Relaxed structures: amorphous Si74Na20Ba6 oxide

A learned potential made each cell by melting and quenching, and DFT then relaxed it at 0 K.

A cell of the glass, with its volume free (Ba2Na8O62Si28), relaxed in r2SCAN+rVV10:
100
Lattice="11.3155 0 0 0 11.3155 0 0 0 11.3155" pbc="T T T"
Si 7.514 8.495 0.015
O 1.101 3.482 0.333
O 9.308 0.106 0.437
O 7.889 3.859 0.402
O 10.924 8.536 0.442
O 1.782 10.091 0.375
O 2.568 1.266 0.451
Si 1.05 1.875 0.534
O 3.535 7.29 0.54
O 5.753 2.159 0.558
O 4.444 10.78 0.621
Si 6.222 3.629 0.705
Si 2.941 11.099 1.022
Na 7.286 0.542 1.185
Si 0.708 9.295 1.358
O 8.228 8.524 1.479
Si 8.063 4.464 1.908
O 0.529 1.587 2.032
O 8.621 5.983 1.961
Si 3.004 7.347 2.073
O 1.474 8.055 2.08
O 6.469 4.281 2.273
Ba 0.33 5.408 2.368
O 11.267 10.308 2.358
O 2.739 10.82 2.593
O 2.771 5.933 2.749
Si 8.296 7.437 2.655
O 9.109 3.613 2.788
O 3.983 8.431 2.792
Si 11.117 0.482 2.978
O 9.618 1.06 3.232
O 6.89 7.514 3.445
Si 3.566 9.782 3.566
O 9.564 7.575 3.711
Si 9.157 2.445 3.948
O 4.254 2.015 4.113
O 4.834 10.621 4.09
O 0.486 0.495 4.457
O 7.729 2.158 4.588
Ba 4.405 4.464 4.617
O 2.564 9.371 4.769
Si 4.54 0.722 4.935
O 10.247 3.043 4.966
O 10.619 5.626 5.126
Si 6.803 7.463 5.089
Si 9.553 6.836 5.209
O 9.944 10.19 5.27
O 8.015 6.336 5.379
O 7.464 8.902 5.633
O 5.481 6.952 5.731
Si 11.162 11.166 5.791
O 5.893 0.772 5.88
O 3.344 0.259 5.986
Si 6.865 2.082 5.994
Si 10.48 4.21 6.101
Si 8.917 9.353 6.214
Si 2.603 10.132 6.222
O 6.116 3.425 6.263
O 9.748 7.931 6.417
O 0.674 3.919 6.601
O 1.022 10.43 6.632
O 10.433 0.862 6.831
O 3.188 4.781 6.919
Na 7.066 5.157 7.036
O 9.338 4.458 7.145
O 7.911 1.628 7.184
Na 3.793 7.058 7.182
O 3.289 9.318 7.378
O 8.649 10.338 7.495
Na 5.32 10.488 7.475
Si 1.786 4.581 7.588
Si 9.059 0.625 7.67
O 1.169 6.088 7.99
Na 9.35 5.987 8.854
Na 1.774 10.076 9.02
O 1.694 3.788 9.057
O 9.295 1.04 9.212
Na 8.517 3.387 9.246
O 7.153 5.51 9.168
O 10.997 7.707 9.298
Si 1.057 6.85 9.394
O 5.28 0.191 9.46
O 4.633 6.567 9.529
O 2.289 7.865 9.622
O 10.71 10.257 9.755
O 10.418 4.252 9.973
O 4.469 9.081 10.034
Na 4.36 2.132 10.108
Si 0.636 4.25 10.239
Si 6.043 5.958 10.18
O 8.726 8.418 10.236
Si 3.758 7.684 10.321
Si 10.293 8.789 10.286
Si 10.119 0.357 10.457
Si 5.253 10.4 10.56
O 0.186 1.231 10.658
O 1.071 5.819 10.654
O 5.452 4.736 11.112
O 6.702 9.876 11.138
O 6.579 7.188 11.172

A cell of the glass, with its volume free (Ba2Na8O62Si28), relaxed in r2SCAN+rVV10:
100
Lattice="11.1497 0 0 0 11.1497 0 0 0 11.1497" pbc="T T T"
O 10.324 10.295 0.215
Si 0.186 0.505 0.263
Ba 10.323 6.931 0.395
Si 6.475 2.857 0.521
O 4.903 2.394 0.72
O 7.37 1.603 1
Si 3.758 3.556 0.972
Si 1.128 4.469 1.016
Si 8.918 9.936 1.001
O 2.186 3.262 1.224
O 8.806 8.457 1.549
O 6.767 4.06 1.578
O 10.756 4.282 1.574
O 1.699 5.848 1.631
O 0.66 0.795 1.704
O 1.842 8.517 1.675
Na 5.153 11.026 1.747
O 5.305 8.82 2.175
O 4.201 4.352 2.31
O 8.579 10.93 2.28
Si 8.15 1.329 2.405
O 5.945 6.311 2.51
Si 2.039 7.208 2.522
O 9.453 2.22 2.596
Si 5.744 4.727 2.621
Na 1.985 10.593 2.826
Si 10.238 3.568 2.933
Si 5.053 7.594 3.113
O 3.525 6.996 3.22
O 3.918 0.81 3.325
O 7.084 1.623 3.592
O 0.464 3.363 3.742
O 9.171 4.528 3.691
O 0.99 7.064 3.765
Na 8.466 9.152 3.909
O 5.906 4.047 4.074
Si 6.499 2.652 4.701
O 5.586 7.637 4.662
Si 3.792 1.329 4.791
O 2.797 2.683 4.939
O 10.422 8.874 4.866
Na 3.564 5.04 4.973
Si 0.578 8.036 5.019
Si 1.232 3.066 5.117
Si 8.554 4.668 5.199
O 7.646 6.006 5.185
O 1.913 9.003 5.307
O 5.253 1.919 5.47
O 7.731 3.28 5.582
O 3.125 0.227 5.802
O 0.354 1.908 5.814
Si 6.383 6.819 5.799
O 7.681 10.112 5.813
O 1.27 4.467 5.957
O 9.816 4.866 6.162
O 0.482 6.952 6.272
Si 2.321 10.105 6.437
O 5.371 5.696 6.468
Si 0.104 5.43 6.621
Na 9.74 9.968 6.678
O 6.835 7.839 6.946
Si 6.915 9.492 7.026
O 0.86 10.73 6.967
Si 0.426 1.122 7.213
O 5.437 10.089 7.344
O 3.091 9.439 7.668
O 10.133 1.126 7.93
Na 5.574 1.649 7.918
Si 5.69 5.217 8.027
O 7.252 4.777 8.085
O 1.463 1.885 8.163
O 0.068 5.285 8.217
O 4.783 3.829 8.292
Na 3.359 7.407 8.546
O 7.765 9.701 8.468
O 3.595 0.456 8.723
O 2.589 5.108 8.705
Si 4.442 10.155 8.693
O 9.203 3.381 9.117
O 5.224 6.273 9.085
Si 9.504 1.812 9.287
Si 1.172 5.658 9.332
O 8.11 1.018 9.422
Si 2.38 1.266 9.352
Si 3.623 4.089 9.413
Si 7.998 4.412 9.511
Si 7.326 10.775 9.623
O 5.769 11.102 9.571
O 1.221 7.176 9.752
O 4.312 9.038 9.842
O 3.016 2.655 9.904
O 6.853 3.411 10.226
O 1.51 0.312 10.354
O 8.36 5.684 10.381
O 10.45 1.622 10.577
O 0.829 4.686 10.596
Na 2.177 9.043 10.685
O 4.007 4.641 10.908
Ba 6.233 7.611 11.009
O 7.702 10.098 11.054

A cell of the glass, with its volume free (Ba3Na6O62Si28), relaxed in r2SCAN+rVV10:
99
Lattice="11.3339 0 0 0 11.3339 0 0 0 11.3339" pbc="T T T"
O 8.985 10.349 0.402
O 3.67 4.674 0.551
O 4.923 8.646 0.765
O 3.992 0.446 0.99
Na 9.772 1.031 1.059
O 7.599 8.206 1.118
O 6.19 4.197 1.219
Si 6.492 2.582 1.292
Si 0.483 9.854 1.344
Si 5.012 5.361 1.365
O 8.02 2.309 1.486
Si 6.118 8.143 1.745
O 10.813 8.711 1.773
O 1.976 9.308 1.833
O 0.319 0.021 2.012
O 5.847 6.625 2.269
Si 4.226 0.998 2.489
O 5.567 1.937 2.524
O 2.156 6.707 2.575
Na 8.904 9.767 2.689
O 2.958 1.904 2.861
O 4.234 5.023 2.883
O 6.13 9.171 3.027
Si 2.184 8.284 3.051
Si 11.297 0.536 3.526
Si 2.806 5.489 3.458
O 1.833 4.208 3.58
O 4.42 11.16 3.577
O 0.498 2.071 3.747
Na 8.732 2.575 3.674
O 3.642 8.6 3.689
O 9.735 0.472 3.756
Si 2 2.637 3.916
Si 4.851 9.633 3.933
O 1.046 8.438 4.213
Na 6.073 5.631 4.287
O 0.901 11.048 4.582
O 2.94 6.104 4.955
O 7.342 3.839 5.093
Na 6.095 1.923 5.169
Si 0.907 9.62 5.301
O 2.711 2.391 5.369
O 5.291 9.561 5.473
O 7.159 0.154 5.875
Na 9.411 0.286 6.031
O 7.784 8.892 6.044
O 7.876 6.237 6.054
O 10.9 9.53 6.226
O 2.159 9.495 6.294
Si 6.623 10.073 6.271
Si 7.825 4.601 6.4
Si 3.023 5.923 6.545
O 4.416 5.144 6.78
Si 3.214 2.06 6.868
Si 8.157 7.581 6.918
O 4.749 2.642 7.087
O 9.25 4.295 7.051
O 3.307 0.505 7.245
O 1.732 5.166 7.157
O 3.22 7.317 7.298
O 9.644 7.758 7.56
Si 2.363 8.613 7.637
O 9.607 1.734 7.657
O 6.722 4.392 7.654
Si 10.782 8.896 7.743
Si 5.144 4.091 7.759
O 2.244 2.763 7.928
O 6.228 9.948 7.864
Si 9.704 3.207 8.238
O 7.163 7.477 8.206
O 0.862 8.174 8.157
Si 1.41 4.083 8.339
O 11.21 3.828 8.559
O 3.156 9.564 8.635
Si 3.037 11.162 8.712
O 10.551 10.108 8.791
Si 6.427 8.756 8.938
O 1.528 0.169 9.141
O 4.662 4.226 9.303
O 8.792 3.433 9.548
O 5.099 8.127 9.513
O 4.253 0.289 9.702
Ba 8.185 0.759 9.652
O 2.063 4.603 9.753
Si 0.13 11.054 9.882
O 7.383 9.358 10.069
Ba 7.742 5.541 10.298
O 10.617 0.939 10.362
Si 3.446 4.051 10.43
O 9.363 7.686 10.634
O 3.303 2.454 10.683
O 2.87 7.407 10.751
Si 4.405 7.634 10.891
Si 4.35 1.267 10.976
O 0.623 10 11.052
O 5.86 1.884 11.222
Ba 0.516 7.04 11.186
Si 8.515 8.915 11.236
O 5.313 6.286 11.273

A cell of the glass, with its volume free (Ba2Na8O62Si28), relaxed in r2SCAN+rVV10:
100
Lattice="11.7158 0 0 0 11.7158 0 0 0 11.7158" pbc="T T T"
Si 11.532 0.016 0.002
Si 10.124 2.476 0.192
O 8.67 1.763 0.507
Si 2.33 1.566 0.557
O 7.747 7.559 0.633
O 1.392 9.209 0.573
Si 7.083 1.978 0.689
O 1.2 0.411 0.759
Na 9.24 5.732 0.828
Na 11.023 8.366 0.916
O 6.422 0.556 1.029
O 10.474 10.987 0.962
Ba 3.765 8.407 1.093
Si 6.803 10.7 1.269
O 10.955 2.253 1.627
O 11.155 6.349 1.811
O 6.802 3.016 1.92
O 2.895 2.089 1.951
O 5.686 9.837 1.978
O 8.151 10.632 2.233
Si 9.737 10.789 2.395
O 1.984 6.323 2.722
O 4.55 6.839 2.906
O 10.391 9.437 2.972
Si 10.351 1.973 3.088
O 3.782 4.335 3.055
Si 0.367 6.262 3.071
Ba 6.913 7.731 3.176
O 10.011 0.387 3.335
Si 3.277 2.838 3.34
O 9.056 2.91 3.254
Si 7.475 3.045 3.389
Si 3.401 5.895 3.434
O 0.257 4.902 4.019
O 4.384 1.917 4.085
O 7.147 4.463 4.12
O 9.093 7.434 4.232
O 0.064 7.497 4.164
Si 10.361 8.349 4.245
O 6.967 1.79 4.318
O 11.304 2.333 4.32
O 2.046 2.924 4.362
Si 0.607 3.516 4.755
O 3.143 6 5.054
Si 5.574 1.908 5.159
O 10.392 9.406 5.512
Si 6.6 4.665 5.653
O 5.699 5.988 5.717
Na 9.898 0.332 5.811
O 5.706 3.332 5.947
Na 1.019 6.301 6.128
O 5.408 0.738 6.293
O 0.55 3.786 6.35
Si 4.173 6.323 6.317
O 7.805 4.71 6.712
O 4.031 7.72 6.97
Si 10.131 9.339 7.12
O 10.75 1.755 7.213
O 3.804 5.071 7.328
Si 11.29 3.179 7.536
O 9.158 8.063 7.499
O 3.978 2.383 7.688
O 9.562 10.71 7.676
Si 5.001 1.145 7.819
O 10.164 4.335 7.799
O 11.59 8.962 7.781
Si 8.621 4.611 8.1
O 0.529 6.327 8.247
Si 4.041 3.884 8.337
Na 11.269 0.193 8.633
O 6.34 1.536 8.657
O 4.299 0.008 8.752
Si 0.158 7.725 8.819
O 0.406 3.223 8.974
O 8.054 3.423 9.044
O 8.495 5.967 8.97
Si 8.98 7.508 9.011
Na 4.211 8.456 8.992
O 5.493 4.02 9.061
O 1.97 1.153 9.315
Na 8.011 10.762 9.338
Si 6.603 2.924 9.492
O 2.891 3.798 9.463
Si 1.711 2.738 9.756
O 10.455 7.586 9.756
O 1.3 8.306 9.828
O 7.903 8.415 9.782
Si 3.158 0.178 9.907
Na 11.229 5.131 9.942
O 2.734 10.366 10.206
O 0.147 10.689 10.494
Si 1.375 9.608 10.774
O 5.469 8.195 10.887
O 10.852 1.294 10.972
O 6.471 2.63 11.063
Si 7.017 8.43 11.214
O 3.529 0.911 11.328
O 1.623 2.743 11.384
O 10.054 3.94 11.387
O 7.239 10.095 11.519

A cell of the glass, with its volume free (Ba2Na8O62Si28), relaxed in r2SCAN+rVV10:
100
Lattice="11.3761 0 0 0 11.3761 0 0 0 11.3761" pbc="T T T"
Si 0.485 9.824 0.032
O 1.943 10.458 0.16
O 11.254 1.773 0.372
Si 3.516 10.606 0.42
Na 3.626 5.384 0.525
Si 7.43 9.448 0.497
O 0.105 4.383 0.637
O 5.006 7.166 0.586
O 3.864 0.776 0.796
O 8.857 9.917 1.028
O 5.779 3.723 1.086
Si 0.571 2.946 1.241
O 2.195 2.872 1.18
Ba 7.409 5.989 1.273
O 3.92 9.542 1.569
O 11.326 9.529 1.555
Si 4.955 8.269 1.712
O 6.477 9.001 1.72
Si 3.057 1.667 1.952
Na 0.378 6.34 1.975
O 9.645 7.441 1.98
Si 9.816 9.01 2.011
O 2.56 6.142 2.436
Si 5.372 3.55 2.631
O 11.265 2.948 2.694
O 4.227 2.406 2.842
O 2.127 0.81 2.858
O 4.864 4.979 3.216
O 4.726 7.603 3.185
O 10.118 0.602 3.379
Si 3.803 6.24 3.403
Na 1.653 10.149 3.424
O 6.657 3.013 3.53
O 9.398 9.483 3.51
O 8.076 5.282 3.679
Si 10.503 2.106 3.823
O 9.177 2.897 4.312
Si 7.849 3.867 4.309
Na 8.794 7.292 4.255
Si 9.733 10.772 4.443
Na 3.3 1.177 4.868
Na 6.804 1.067 5.025
O 0.218 1.999 5.024
O 3.393 6.253 4.99
O 3.005 10.35 5.137
O 11.178 10.265 5.12
O 8.63 11.209 5.471
O 7.329 3.827 5.879
O 9.837 7.163 6.12
O 5.111 1.358 6.385
Si 3.604 6.686 6.505
Si 0.285 1.832 6.603
Si 2.995 9.778 6.587
Si 0.034 10.248 6.73
Na 10.845 5.287 6.787
O 3.546 8.25 6.791
O 1.836 2.043 7.04
O 5.037 6.148 7.098
O 11.158 0.418 7.189
O 10.711 2.96 7.237
O 1.451 9.69 7.197
O 2.452 5.885 7.391
Si 7.561 3.764 7.454
Si 9.854 7.875 7.507
O 10.212 9.479 7.506
Na 8.733 0.079 7.699
Si 4.654 0.732 7.738
O 3.837 10.698 7.661
O 8.882 4.557 7.993
O 8.141 2.351 8.082
O 6.207 4.114 8.316
O 11.05 7.153 8.397
O 8.469 7.845 8.363
Si 9.706 3.082 8.542
Si 5.442 5.539 8.531
Si 2.262 2.217 8.617
O 3.785 1.736 8.742
O 5.904 0.341 8.808
Si 2.531 5.308 8.902
O 6.205 9.08 8.92
O 2.101 3.772 8.999
Si 7.221 7.88 9.336
O 4.088 5.354 9.426
O 6.477 6.454 9.351
O 1.235 1.373 9.529
O 9.91 1.614 9.452
O 10.699 3.95 9.557
Si 5.725 10.393 9.728
O 1.601 6.172 9.904
Si 0.2 7.026 9.908
Si 11.205 1.089 10.287
O 4.294 10.234 10.422
O 10.985 10.874 10.534
O 0.514 8.425 10.617
Ba 7.004 2.286 10.788
O 10.43 6.275 10.774
Si 10.252 4.651 10.942
O 7.68 8.179 10.869
O 6.809 10.666 10.96
O 8.792 4.17 11.362

A cell of the glass, with its volume free (Ba2Na8O62Si28), relaxed in r2SCAN+rVV10:
100
Lattice="11.46 0 0 0 11.46 0 0 0 11.46" pbc="T T T"
O 1.135 2.707 0.248
O 4.681 6.514 0.193
O 9.963 2.672 0.438
O 0.973 5.35 0.62
Ba 0.249 9.885 0.593
Na 2.958 1.559 0.919
Si 1.574 3.953 1.221
O 2.539 7.838 1.228
Na 10.051 6.624 1.278
O 7.493 2.681 1.451
O 3.122 3.901 1.538
Na 5.552 4.082 1.534
O 4.165 10.59 1.569
Si 9.034 2.722 1.769
O 9.872 8.74 1.962
O 1.781 0.025 2.249
O 0.676 3.698 2.604
O 9.518 4.104 2.587
O 4.629 7.615 2.635
O 7.338 8.194 2.596
O 9.642 1.454 2.721
Si 3.042 7.869 2.77
Si 3.085 10.769 2.787
Si 8.753 8.958 3.038
Si 6.079 7.516 3.325
O 8.449 10.557 3.3
Si 10.888 4.324 3.425
O 2.729 9.295 3.424
Na 0.639 1.485 3.513
O 6.276 5.852 3.466
O 11.182 5.9 3.635
O 2.219 6.772 3.602
Si 9.105 0.445 3.874
Na 2.927 4.463 3.853
O 3.849 0.015 4.051
O 2.621 2.404 4.166
O 9.162 8.327 4.505
Si 0.95 6.451 4.619
O 8.047 1.251 4.804
O 5.923 8.232 4.763
O 10.386 0.101 4.899
O 10.818 3.596 4.862
Si 3.285 1.257 4.96
O 5.967 3.639 5.039
Si 6.356 5.203 4.964
O 0.261 7.777 5.257
O 1.556 5.426 5.648
O 7.814 5.522 5.57
Si 10.204 8.129 5.718
O 4.549 1.625 5.921
O 5.236 5.984 5.869
O 2.23 0.513 6.009
Si 5.527 7.597 6.218
Na 3.721 10.195 6.235
Si 5.623 2.703 6.341
Si 8.307 1.45 6.397
Si 10.851 3.319 6.451
Si 10.319 11.044 6.494
O 10.374 9.462 6.592
O 9.497 2.475 6.71
O 9.579 7.028 6.741
O 0.772 2.56 6.81
Si 8.087 6.45 6.895
O 4.239 8.193 6.867
O 8.844 0.052 7.03
O 6.913 1.971 6.983
O 6.976 7.64 7.002
Si 1.37 1.12 7.259
O 0.076 0.146 7.387
O 10.682 4.519 7.524
O 5.091 3.638 7.583
Ba 2.996 5.97 7.746
O 7.84 5.469 8.132
O 4.319 10.957 8.217
O 2.315 1.252 8.566
Na 5.459 9.152 8.908
Si 10.811 4.365 9.138
O 5.116 6.856 9.076
Si 3.729 0.589 9.156
Si 5.429 3.264 9.154
O 4.781 1.853 9.503
O 7.054 3.348 9.468
O 0.553 5.392 9.496
O 11.142 2.85 9.559
Si 7.876 4.785 9.581
O 9.439 4.745 9.958
O 4.762 4.431 10.068
Si 5.42 5.946 10.306
O 2.395 6.884 10.336
O 3.408 0.07 10.706
O 7.011 5.654 10.662
Si 0.879 6.355 10.79
O 11.194 0.522 10.909
O 3.985 8.999 10.877
Si 11.218 2.078 11.021
O 5.982 10.746 11.005
O 11.318 7.503 11.061
Na 7.215 1.094 11.209
Si 3.464 7.567 11.367
Si 4.504 10.484 11.423
